Relaxed surfaces of W2N (P63/mmc)

Miller indices refer to the conventional cell with roughly a = 2.9 Å, c = 10.3 Å. A slab's termination, or an adsorbate's site, needn't be the most stable one. Unless it was free, the lattice is the bulk crystal's, which may come from another functional.

A (0001) slab (4 N and 8 W atoms), relaxed in r2SCAN:
12
Lattice="2.8504 0 0 0 4.9371 0 0 0 25.0702" pbc="T T F"
N 1.425 0.574 7.695
W 0 1.585 8.672
W 1.425 3.995 8.861
W 1.425 0.96 11.076
W 0 3.443 11.134
N 0 1.783 12.539
N 1.425 4.251 12.531
W 1.425 0.975 13.936
W 0 3.428 13.994
W 0 1.526 16.209
W 1.425 4.054 16.398
N 0 3.042 17.375

A (0001) slab with C added as an adsorbate (1 C, 16 N and 32 W atoms), relaxed in r2SCAN with the first 28 atoms held:
49
Lattice="5.7008 4.9371 0 -5.7008 4.9371 0 0 0 25.0702" pbc="T T F"
N -4.276 5.511 6.445
N -1.425 5.511 6.445
N 1.425 5.511 6.445
N 4.276 5.511 6.445
W 0 1.585 7.422
W -2.85 6.522 7.422
W 0 6.522 7.422
W 2.85 6.522 7.422
W -4.276 3.995 7.611
W -1.425 3.995 7.611
W 1.425 3.995 7.611
W 4.276 3.995 7.611
W -4.276 5.897 9.826
W -1.425 5.897 9.826
W 1.425 5.897 9.826
W 4.276 5.897 9.826
W -2.85 3.443 9.884
W 0 3.443 9.884
W 2.85 3.443 9.884
W 0 8.38 9.884
N 0 1.783 11.289
N -4.276 4.251 11.281
N -1.425 4.251 11.281
N 1.425 4.251 11.281
N 4.276 4.251 11.281
N -2.85 6.72 11.289
N 0 6.72 11.289
N 2.85 6.72 11.289
W -2.855 3.433 12.713
W 0 3.394 12.731
W 2.855 3.433 12.713
W -4.291 5.91 12.7
W -1.406 5.91 12.713
W 1.406 5.91 12.713
W 4.291 5.91 12.7
W 0 8.373 12.762
W -2.806 6.605 14.875
W 2.806 6.605 14.875
W -1.576 4.163 15.039
W 1.576 4.163 15.039
W 0 1.827 15.086
W -4.358 4.251 15.098
W 4.358 4.251 15.098
W 0 6.538 15.338
N -2.922 3.222 16.065
N 2.922 3.222 16.065
N 0 8.18 16.243
C 0 4.765 16.331
N 0 3.41 16.356

A (0001) slab with C added as an adsorbate (1 C, 16 N and 32 W atoms), relaxed in r2SCAN with the first 28 atoms held:
49
Lattice="5.7008 4.9371 0 -5.7008 4.9371 0 0 0 25.0702" pbc="T T F"
N -4.276 5.511 6.445
N -1.425 5.511 6.445
N 1.425 5.511 6.445
N 4.276 5.511 6.445
W 0 1.585 7.422
W -2.85 6.522 7.422
W 0 6.522 7.422
W 2.85 6.522 7.422
W -4.276 3.995 7.611
W -1.425 3.995 7.611
W 1.425 3.995 7.611
W 4.276 3.995 7.611
W -4.276 5.897 9.826
W -1.425 5.897 9.826
W 1.425 5.897 9.826
W 4.276 5.897 9.826
W -2.85 3.443 9.884
W 0 3.443 9.884
W 2.85 3.443 9.884
W 0 8.38 9.884
N 0 1.783 11.289
N -4.276 4.251 11.281
N -1.425 4.251 11.281
N 1.425 4.251 11.281
N 4.276 4.251 11.281
N -2.85 6.72 11.289
N 0 6.72 11.289
N 2.85 6.72 11.289
W -2.843 3.436 12.744
W -0.008 3.435 12.744
W 2.843 3.42 12.735
W -4.296 5.901 12.679
W -1.425 5.921 12.679
W 1.446 5.901 12.679
W 4.276 5.904 12.723
W 0.007 8.357 12.735
W -2.875 6.491 14.903
W 0.025 6.491 14.904
W -0.001 1.625 15.05
W 2.85 6.562 15.049
W -4.295 4.096 15.105
W -1.426 4.097 15.128
W 1.444 4.096 15.105
W 4.275 4.039 15.298
N 2.81 3.018 16.134
N -2.888 3.26 16.142
N 0.037 3.26 16.142
N 0.039 7.955 16.134
C 4.274 5.76 16.185

A (0001) slab (16 N and 32 W atoms), relaxed in r2SCAN with the first 28 atoms held:
48
Lattice="5.7008 4.9371 0 -5.7008 4.9371 0 0 0 25.0702" pbc="T T F"
N -4.276 5.511 6.445
N -1.425 5.511 6.445
N 1.425 5.511 6.445
N 4.276 5.511 6.445
W 0 1.585 7.422
W -2.85 6.522 7.422
W 0 6.522 7.422
W 2.85 6.522 7.422
W -4.276 3.995 7.611
W -1.425 3.995 7.611
W 1.425 3.995 7.611
W 4.276 3.995 7.611
W -4.276 5.897 9.826
W -1.425 5.897 9.826
W 1.425 5.897 9.826
W 4.276 5.897 9.826
W -2.85 3.443 9.884
W 0 3.443 9.884
W 2.85 3.443 9.884
W 0 8.38 9.884
N 0 1.783 11.289
N -4.276 4.251 11.281
N -1.425 4.251 11.281
N 1.425 4.251 11.281
N 4.276 4.251 11.281
N -2.85 6.72 11.289
N 0 6.72 11.289
N 2.85 6.72 11.289
W -2.851 3.428 12.745
W 0 3.428 12.745
W 2.851 3.428 12.745
W -4.276 5.912 12.687
W -1.425 5.912 12.687
W 1.425 5.912 12.687
W 4.276 5.912 12.687
W 0 8.365 12.746
W 0 1.529 14.961
W -2.848 6.467 14.959
W 0 6.468 14.964
W 2.848 6.467 14.959
W -4.276 4.057 15.149
W -1.425 4.056 15.148
W 1.425 4.056 15.148
W 4.276 4.057 15.149
N -2.85 3.048 16.125
N 0 3.045 16.126
N 2.85 3.048 16.125
N 0 7.985 16.129

A (0001) slab with O added as an adsorbate (16 N, 1 O and 32 W atoms), relaxed in r2SCAN with the first 28 atoms held:
49
Lattice="5.7008 4.9371 0 -5.7008 4.9371 0 0 0 25.0702" pbc="T T F"
N -4.276 5.511 6.445
N -1.425 5.511 6.445
N 1.425 5.511 6.445
N 4.276 5.511 6.445
W 0 1.585 7.422
W -2.85 6.522 7.422
W 0 6.522 7.422
W 2.85 6.522 7.422
W -4.276 3.995 7.611
W -1.425 3.995 7.611
W 1.425 3.995 7.611
W 4.276 3.995 7.611
W -4.276 5.897 9.826
W -1.425 5.897 9.826
W 1.425 5.897 9.826
W 4.276 5.897 9.826
W -2.85 3.443 9.884
W 0 3.443 9.884
W 2.85 3.443 9.884
W 0 8.38 9.884
N 0 1.783 11.289
N -4.276 4.251 11.281
N -1.425 4.251 11.281
N 1.425 4.251 11.281
N 4.276 4.251 11.281
N -2.85 6.72 11.289
N 0 6.72 11.289
N 2.85 6.72 11.289
W -2.85 3.436 12.747
W 0 3.425 12.724
W 2.851 3.425 12.723
W -4.276 5.918 12.698
W -1.417 5.905 12.672
W 1.425 5.905 12.723
W 4.267 5.905 12.673
W 0 8.373 12.747
W -0.061 1.588 14.94
W -2.791 6.524 14.939
W -0.042 6.59 15.017
W 2.889 6.589 15.019
W -1.404 4.083 15.1
W 4.251 4.084 15.098
W -4.278 4.162 15.168
W 1.425 4.16 15.209
N 0.038 3.075 16.127
N 2.811 3.073 16.125
N -2.841 3.262 16.155
O 1.422 5.829 16.213
N -0.015 8.198 16.154

A (0001) slab with H2O added as an adsorbate (2 H, 16 N, 1 O and 32 W atoms), relaxed in r2SCAN with the first 28 atoms held:
51
Lattice="5.7008 4.9371 0 -5.7008 4.9371 0 0 0 25.0702" pbc="T T F"
N -4.276 5.511 6.445
N -1.425 5.511 6.445
N 1.425 5.511 6.445
N 4.276 5.511 6.445
W 0 1.585 7.422
W -2.85 6.522 7.422
W 0 6.522 7.422
W 2.85 6.522 7.422
W -4.276 3.995 7.611
W -1.425 3.995 7.611
W 1.425 3.995 7.611
W 4.276 3.995 7.611
W -4.276 5.897 9.826
W -1.425 5.897 9.826
W 1.425 5.897 9.826
W 4.276 5.897 9.826
W -2.85 3.443 9.884
W 0 3.443 9.884
W 2.85 3.443 9.884
W 0 8.38 9.884
N 0 1.783 11.289
N -4.276 4.251 11.281
N -1.425 4.251 11.281
N 1.425 4.251 11.281
N 4.276 4.251 11.281
N -2.85 6.72 11.289
N 0 6.72 11.289
N 2.85 6.72 11.289
W -2.852 3.428 12.733
W 2.853 3.428 12.734
W -4.3 5.913 12.701
W -1.432 5.911 12.689
W 1.433 5.911 12.691
W 4.299 5.913 12.702
W -0.001 8.349 12.717
W 0 3.437 12.775
W 0.004 6.437 14.904
W -2.946 6.476 14.925
W 2.948 6.478 14.93
W -4.274 4.028 15.08
W 4.279 4.023 15.092
W -1.427 4.089 15.143
W 1.434 4.091 15.14
W -0.004 1.562 15.156
N -2.88 3.069 16.105
N 2.879 3.061 16.109
N 0.007 7.968 16.084
N 0.007 3.243 16.212
O -0.084 0.968 17.369
H -5.411 5.067 17.676
H 0.269 1.71 17.881

A (0001) slab with NH3 added as an adsorbate (3 H, 17 N and 32 W atoms), relaxed in r2SCAN with the first 28 atoms held:
52
Lattice="5.7008 4.9371 0 -5.7008 4.9371 0 0 0 25.0702" pbc="T T F"
N -4.276 5.511 6.445
N -1.425 5.511 6.445
N 1.425 5.511 6.445
N 4.276 5.511 6.445
W 0 1.585 7.422
W -2.85 6.522 7.422
W 0 6.522 7.422
W 2.85 6.522 7.422
W -4.276 3.995 7.611
W -1.425 3.995 7.611
W 1.425 3.995 7.611
W 4.276 3.995 7.611
W -4.276 5.897 9.826
W -1.425 5.897 9.826
W 1.425 5.897 9.826
W 4.276 5.897 9.826
W -2.85 3.443 9.884
W 0 3.443 9.884
W 2.85 3.443 9.884
W 0 8.38 9.884
N 0 1.783 11.289
N -4.276 4.251 11.281
N -1.425 4.251 11.281
N 1.425 4.251 11.281
N 4.276 4.251 11.281
N -2.85 6.72 11.289
N 0 6.72 11.289
N 2.85 6.72 11.289
W -2.853 3.426 12.734
W 2.852 3.426 12.734
W -4.304 5.912 12.704
W -1.435 5.911 12.689
W 1.434 5.911 12.689
W 4.303 5.911 12.704
W 0 8.348 12.715
W 0 3.439 12.776
W -0.004 6.438 14.896
W -2.952 6.48 14.928
W 2.943 6.48 14.929
W -4.283 4.03 15.081
W 4.276 4.03 15.081
W -1.436 4.093 15.143
W 1.428 4.092 15.142
W -0.004 1.567 15.189
N -2.893 3.068 16.11
N 2.884 3.068 16.109
N -0.004 7.966 16.076
N -0.004 3.29 16.218
N 0.002 1.005 17.416
H 0.004 0.016 17.648
H -0.813 1.442 17.837
H 0.817 1.446 17.832
